Relaxed crystal structures

Sr(OH)Cl (P63mc), relaxed in r2SCAN:
{"group": "P6_3mc", "cell": {"a": 4.152, "c": 9.946}, "sites": [["Sr", "2b", "1/3", "2/3", 0], ["O", "2a", 0, 0, 0.066], ["H", "2a", 0, 0, 0.163], ["Cl", "2b", "1/3", "2/3", 0.3124]]}

Sr2ZnO2Cl2 (I4/mmm), relaxed in r2SCAN:
{"group": "I4/mmm", "cell": {"a": 4.062, "c": 15.311}, "sites": [["Sr", "4e", 0, 0, 0.3932], ["Zn", "2a", 0, 0, 0], ["O", "4c", 0, 0.5, 0], ["Cl", "4e", 0, 0, 0.1812]]}

Sr2MgO2Cl2 (I4/mmm), relaxed in r2SCAN:
{"group": "I4/mmm", "cell": {"a": 4.076, "c": 15.153}, "sites": [["Sr", "4e", 0, 0, 0.3936], ["Mg", "2a", 0, 0, 0], ["O", "4c", 0, 0.5, 0], ["Cl", "4e", 0, 0, 0.1795]]}

Sr2YSbO6 (C2/m), relaxed in r2SCAN:
{"group": "C2/m", "cell": {"a": 10.047, "b": 5.835, "c": 5.872, "beta": 125.06}, "sites": [["Y", "2a", 0, 0, 0], ["Sb", "2d", 0, 0.5, 0.5], ["Sr", "4i", 0.2476, 0, 0.7367], ["O", "4i", 0.2658, 0, 0.1835], ["O", "8j", 0.9545, 0.2615, 0.688]]}

Ra2SrTeO6 (Fm-3m), relaxed in r2SCAN:
{"group": "Fm-3m", "cell": {"a": 8.694}, "sites": [["Ra", "8c", 0.25, 0.25, 0.25], ["Sr", "4a", 0, 0, 0], ["Te", "4b", 0.5, 0.5, 0.5], ["O", "24e", 0.2772, 0, 0]]}

Sr2CaTeO6 (C2/m), relaxed in r2SCAN:
{"group": "C2/m", "cell": {"a": 10.006, "b": 5.795, "c": 5.866, "beta": 124.88}, "sites": [["Ca", "2a", 0, 0, 0], ["Te", "2d", 0, 0.5, 0.5], ["Sr", "4i", 0.2471, 0, 0.7369], ["O", "4i", 0.2736, 0, 0.1909], ["O", "8j", 0.9538, 0.2665, 0.6796]]}

Sr2CaTeO6 (R-3), relaxed in r2SCAN:
{"group": "R-3", "cell": {"a": 5.87, "c": 14.027}, "sites": [["Ca", "3a", 0, 0, 0], ["Te", "3b", 0, 0, 0.5], ["Sr", "6c", 0, 0, 0.2543], ["O", "18f", 0.2536, 0.3674, 0.0876]]}

Sr2CaTeO6 (R-3), relaxed in PBEsol:
{"group": "R-3", "cell": {"a": 5.858, "c": 13.964}, "sites": [["Ca", "3a", 0, 0, 0], ["Te", "3b", 0, 0, 0.5], ["Sr", "6c", 0, 0, 0.2552], ["O", "18f", 0.2563, 0.3664, 0.0868]]}

Sr2CaTeO6 (I4/m), relaxed in r2SCAN:
{"group": "I4/m", "cell": {"a": 5.778, "c": 8.335}, "sites": [["Ca", "2a", 0, 0, 0], ["Te", "2b", 0, 0, 0.5], ["Sr", "4d", 0, 0.5, 0.25], ["O", "4e", 0, 0, 0.2689], ["O", "8h", 0.3297, 0.214, 0]]}

RaSr2TeO6 (R3), relaxed in PBEsol:
{"group": "R3", "cell": {"a": 6.105, "c": 14.489}, "sites": [["Sr", "3a", 0, 0, 0], ["Te", "3a", 0, 0, 0.5003], ["Ra", "3a", 0, 0, 0.2504], ["Sr", "3a", 0, 0, 0.7348], ["O", "9b", 0.2668, 0.3772, 0.0904], ["O", "9b", 0.7563, 0.6217, 0.9138]]}

Sr2ScSbO6 (C2/m), relaxed in PBEsol:
{"group": "C2/m", "cell": {"a": 9.805, "b": 5.669, "c": 5.706, "beta": 125.43}, "sites": [["Sc", "2a", 0, 0, 0], ["Sb", "2d", 0, 0.5, 0.5], ["Sr", "4i", 0.2494, 0, 0.7433], ["O", "4i", 0.2559, 0, 0.1893], ["O", "8j", 0.9641, 0.2544, 0.7076]]}

Sr2LuSbO6 (C2/m), relaxed in r2SCAN:
{"group": "C2/m", "cell": {"a": 9.984, "b": 5.789, "c": 5.825, "beta": 125.22}, "sites": [["Lu", "2a", 0, 0, 0], ["Sb", "2d", 0, 0.5, 0.5], ["Sr", "4i", 0.2483, 0, 0.7396], ["O", "4i", 0.2629, 0, 0.1867], ["O", "8j", 0.9583, 0.2597, 0.6947]]}
